Relaxed point defects in GeBeN2 (P21)

Each is one defect in a periodic cell, named by the atoms that it adds and removes. Nearby atoms may have rearranged, and its site needn't be the most stable one. Unless it was free, the lattice is the bulk crystal's, which may come from another functional.

Ga in place of one Ge atom (Be24GaGe23N48, charge -1), loosely relaxed in r2SCAN:
96
Lattice="0 -9.6728 0 6.7346 -4.8364 5.7995 -8.9862 -4.8364 5.7986" pbc="T T T"
Ge -1.085 -9.677 1.328
Ge -1.09 -4.842 1.328
N -1.098 -7.802 1.353
N -1.101 -2.966 1.351
Be 0.583 -7.261 1.618
Be 0.578 -2.419 1.618
N 0.61 -10.335 1.669
N 0.611 -5.499 1.671
Be -2.235 -7.262 2.582
Be -2.238 -2.425 2.581
N -2.214 -10.34 2.653
N -2.215 -5.504 2.656
N 1.09 -7.92 3.139
N 1.085 -3.087 3.138
Be 1.128 -9.687 3.222
Be 1.114 -4.839 3.216
Ge -5.084 -12.093 3.537
Ge 2.774 -12.064 3.533
Ge -5.083 -7.251 3.537
Ge 2.793 -7.26 3.511
N -5.096 -10.218 3.589
N 2.722 -10.22 3.625
N -5.099 -5.379 3.584
N 2.753 -5.376 3.597
N -1.739 -12.751 4.125
N -1.736 -7.913 4.126
Be -1.707 -9.675 4.18
Be -1.707 -4.839 4.182
N -0.048 -10.217 4.446
N -0.032 -5.382 4.441
Ge -0.036 -12.092 4.46
Ge -0.03 -7.258 4.46
Be 3.339 -9.679 5.134
N -4.558 -12.745 5.199
N 3.304 -12.75 5.2
Be -4.505 -9.669 5.157
N -4.551 -7.915 5.196
N 3.298 -7.909 5.197
Be -4.524 -4.845 5.171
Be 3.353 -4.831 5.151
N -2.831 -10.214 5.435
N 5.031 -10.212 5.437
N -2.823 -5.371 5.438
N 5.03 -5.376 5.436
Ge -2.844 -12.092 5.486
Ge 5.015 -12.085 5.477
Ge 5.012 -7.253 5.473
Ge -2.843 -7.242 5.481
Ge -7.244 -14.518 6.118
Ge 0.589 -14.506 6.113
Ge -7.266 -9.669 6.116
Ge 0.591 -9.675 6.114
N -7.283 -12.635 6.161
N 0.578 -12.63 6.157
N -7.29 -7.798 6.158
N 0.578 -7.798 6.158
Be 2.257 -12.089 6.436
N -5.553 -10.316 6.391
N 2.304 -10.33 6.401
Be 2.256 -7.254 6.432
Be -5.609 -7.231 6.436
N -5.558 -5.513 6.354
N 2.305 -5.491 6.393
Be -5.6 -12.085 6.462
Ge -2.219 -9.675 7.131
N -2.216 -7.803 7.146
Ge -2.229 -14.521 7.155
N -2.219 -12.638 7.154
Be -0.551 -12.094 7.418
Be -0.547 -7.253 7.417
N -0.505 -15.167 7.466
N -0.516 -10.334 7.469
N -5.005 -12.587 7.994
N 2.845 -12.638 8.004
N -5.015 -7.799 8.006
N 2.845 -7.801 8.002
Ga -5.024 -14.508 8.064
Ge 2.834 -14.513 8.059
Ge -5.032 -9.672 8.068
Ge 2.832 -9.677 8.061
Be -3.387 -12.095 8.375
Be -3.356 -7.238 8.385
N -3.303 -15.197 8.473
N -3.338 -10.328 8.456
N -0.036 -12.755 8.942
N -0.038 -7.919 8.94
Be -0.015 -14.515 9.013
Be -0.02 -9.678 9.014
N -2.861 -17.592 9.931
N -2.863 -12.75 9.924
Be -2.83 -14.52 9.954
Be -2.828 -9.672 9.974
N -1.146 -15.055 10.246
N -1.167 -10.212 10.237
Ge -1.162 -16.929 10.271
Ge -1.166 -12.086 10.265

Ga in place of one Ge atom (Be24GaGe23N48, charge +1), loosely relaxed in r2SCAN:
96
Lattice="0 -9.6728 0 6.7346 -4.8364 5.7995 -8.9862 -4.8364 5.7986" pbc="T T T"
Ge -1.11 -9.671 1.348
N -1.099 -7.799 1.369
Ge -1.092 -4.84 1.373
N -1.1 -2.966 1.37
Be 0.583 -7.255 1.608
N 0.619 -5.501 1.643
Be 0.575 -2.415 1.623
N 0.592 -10.336 1.678
Be -2.231 -7.265 2.603
Be -2.241 -2.425 2.589
N -2.244 -10.345 2.659
N -2.217 -5.507 2.716
N 1.11 -7.938 3.108
N 1.097 -3.08 3.128
Be 1.104 -9.684 3.22
Be 1.167 -4.84 3.155
Ge -5.095 -12.068 3.508
Ge 2.775 -12.084 3.542
Ge 2.779 -7.246 3.531
N -5.116 -10.193 3.584
N 2.727 -10.214 3.613
Ge -5.054 -7.229 3.553
N -5.097 -5.356 3.61
N 2.78 -5.375 3.582
N -1.733 -12.778 4.134
N -1.714 -7.948 4.119
Be -1.706 -9.692 4.177
Be -1.546 -4.858 4.188
N 0.088 -5.394 4.291
Ge -0.034 -12.095 4.449
N -0.04 -10.231 4.441
Ge -0.009 -7.27 4.419
Be 3.352 -4.828 5.15
Be -4.858 -4.701 5.114
N -4.571 -12.74 5.187
N 3.299 -12.744 5.209
Be -4.469 -9.653 5.187
Be 3.346 -9.666 5.175
N 3.297 -7.904 5.202
N -4.505 -7.847 5.222
N -2.835 -10.234 5.431
Ge -2.83 -12.113 5.489
Ge 5.01 -12.077 5.502
N 5.017 -10.203 5.489
Ge -2.741 -7.315 5.538
Ge 5.006 -7.245 5.501
N 5.017 -5.37 5.455
N -2.101 -5.536 5.717
Ge 0.583 -14.505 5.975
Ge -7.318 -14.491 6.132
N -7.283 -12.618 6.138
Ge 0.598 -9.686 6.105
Ge -7.271 -9.649 6.13
N 0.581 -7.824 6.124
N 0.57 -12.645 6.155
N -7.275 -7.776 6.154
Be 2.254 -12.086 6.445
N -5.55 -10.306 6.389
N 2.311 -10.332 6.42
Be 2.235 -7.26 6.43
N -5.572 -5.464 6.4
N 2.26 -5.494 6.404
Be -5.616 -12.068 6.451
Be -5.596 -7.23 6.45
N -0.891 -5.681 6.804
N -2.225 -12.504 7.197
Ge -2.225 -9.759 7.153
N -2.244 -7.91 7.202
Be -0.618 -7.341 7.31
Ga -2.312 -14.321 7.427
Be -0.542 -12.083 7.415
N -0.489 -10.341 7.478
Ge 2.82 -14.49 8.046
N -5.015 -12.632 8
N 2.844 -12.621 8.012
N -5.025 -7.786 8.004
N 2.841 -7.788 8.002
Ge -5.055 -14.506 8.098
Ge -5.023 -9.653 8.065
Ge 2.849 -9.659 8.074
Be -3.39 -12.042 8.404
Be -3.383 -7.268 8.406
N -3.363 -10.33 8.494
N -3.424 -15.212 8.567
N -0.052 -7.861 8.895
N -0.021 -12.759 8.969
Be -0.047 -9.648 8.985
Be 0.087 -14.379 9.326
N -2.874 -12.742 9.939
N -2.871 -17.58 9.951
Be -2.887 -14.509 10.032
Be -2.853 -9.654 9.993
Ge -1.173 -16.914 10.246
N -1.154 -15.029 10.227
N -1.161 -10.194 10.236
Ge -1.183 -12.064 10.276

Ga in place of one Ge atom (Be24GaGe23N48, atomic moments summing to 0.8 μB), loosely relaxed in r2SCAN:
96
Lattice="0 -9.6728 0 6.7346 -4.8364 5.7995 -8.9862 -4.8364 5.7986" pbc="T T T"
Ge -1.089 -9.673 1.335
Ge -1.093 -4.837 1.335
N -1.099 -7.798 1.356
N -1.104 -2.963 1.354
Be 0.578 -7.254 1.619
Be 0.573 -2.414 1.618
N 0.609 -10.334 1.673
N 0.608 -5.497 1.672
Be -2.24 -7.257 2.584
Be -2.241 -2.418 2.583
N -2.218 -10.336 2.657
N -2.217 -5.501 2.66
N 1.085 -7.921 3.142
N 1.081 -3.087 3.139
Be 1.12 -9.68 3.234
Be 1.109 -4.834 3.223
Ge -5.085 -12.088 3.538
Ge 2.764 -12.066 3.536
Ge -5.086 -7.253 3.536
Ge 2.782 -7.255 3.516
N -5.101 -10.215 3.596
N 2.72 -10.221 3.623
N -5.103 -5.38 3.589
N 2.75 -5.374 3.598
N -1.741 -12.748 4.127
N -1.74 -7.911 4.127
Be -1.707 -9.67 4.184
Be -1.705 -4.832 4.187
N -0.035 -5.378 4.444
Ge -0.038 -12.086 4.463
N -0.051 -10.213 4.45
Ge -0.035 -7.253 4.465
Be 3.34 -9.668 5.147
N -4.558 -12.742 5.205
N 3.301 -12.748 5.202
Be -4.503 -9.664 5.165
N -4.552 -7.911 5.199
N 3.297 -7.908 5.199
Be -4.513 -4.832 5.179
Be 3.352 -4.827 5.158
N -2.833 -10.21 5.44
N 5.03 -10.208 5.436
N -2.826 -5.368 5.441
N 5.029 -5.372 5.438
Ge -2.843 -12.087 5.486
Ge 5.011 -12.081 5.481
Ge -2.842 -7.24 5.482
Ge 5.01 -7.247 5.477
Ge -7.253 -14.507 6.13
Ge 0.591 -14.504 6.117
Ge -7.273 -9.664 6.122
Ge 0.59 -9.67 6.118
N -7.283 -12.628 6.168
N 0.576 -12.629 6.158
N -7.294 -7.794 6.161
N 0.577 -7.795 6.16
Be 2.25 -12.085 6.438
N -5.557 -10.315 6.394
N 2.303 -10.328 6.404
Be -5.61 -7.229 6.43
Be 2.25 -7.249 6.434
N -5.558 -5.514 6.357
N 2.306 -5.49 6.396
Be -5.6 -12.075 6.453
Ge -2.217 -9.672 7.136
Ge -2.222 -14.516 7.155
N -2.22 -12.637 7.158
N -2.217 -7.801 7.15
Be -0.55 -12.09 7.416
Be -0.547 -7.249 7.415
N -0.506 -15.167 7.469
N -0.515 -10.333 7.476
N -5.007 -12.592 8.002
N 2.845 -12.635 8.005
N -5.018 -7.796 8.01
N 2.845 -7.797 8.005
Ga -5.023 -14.5 8.081
Ge 2.829 -14.51 8.064
Ge -5.031 -9.672 8.074
Ge 2.833 -9.67 8.066
Be -3.382 -12.086 8.368
Be -3.354 -7.237 8.374
N -3.305 -15.202 8.469
N -3.336 -10.33 8.462
N -0.04 -12.753 8.944
N -0.039 -7.916 8.943
Be -0.015 -14.509 9.017
Be -0.018 -9.671 9.023
N -2.862 -17.589 9.936
N -2.867 -12.749 9.927
Be -2.838 -14.507 9.97
Be -2.832 -9.664 9.987
N -1.153 -15.051 10.245
N -1.163 -10.21 10.244
Ge -1.161 -16.924 10.269
Ge -1.167 -12.084 10.263
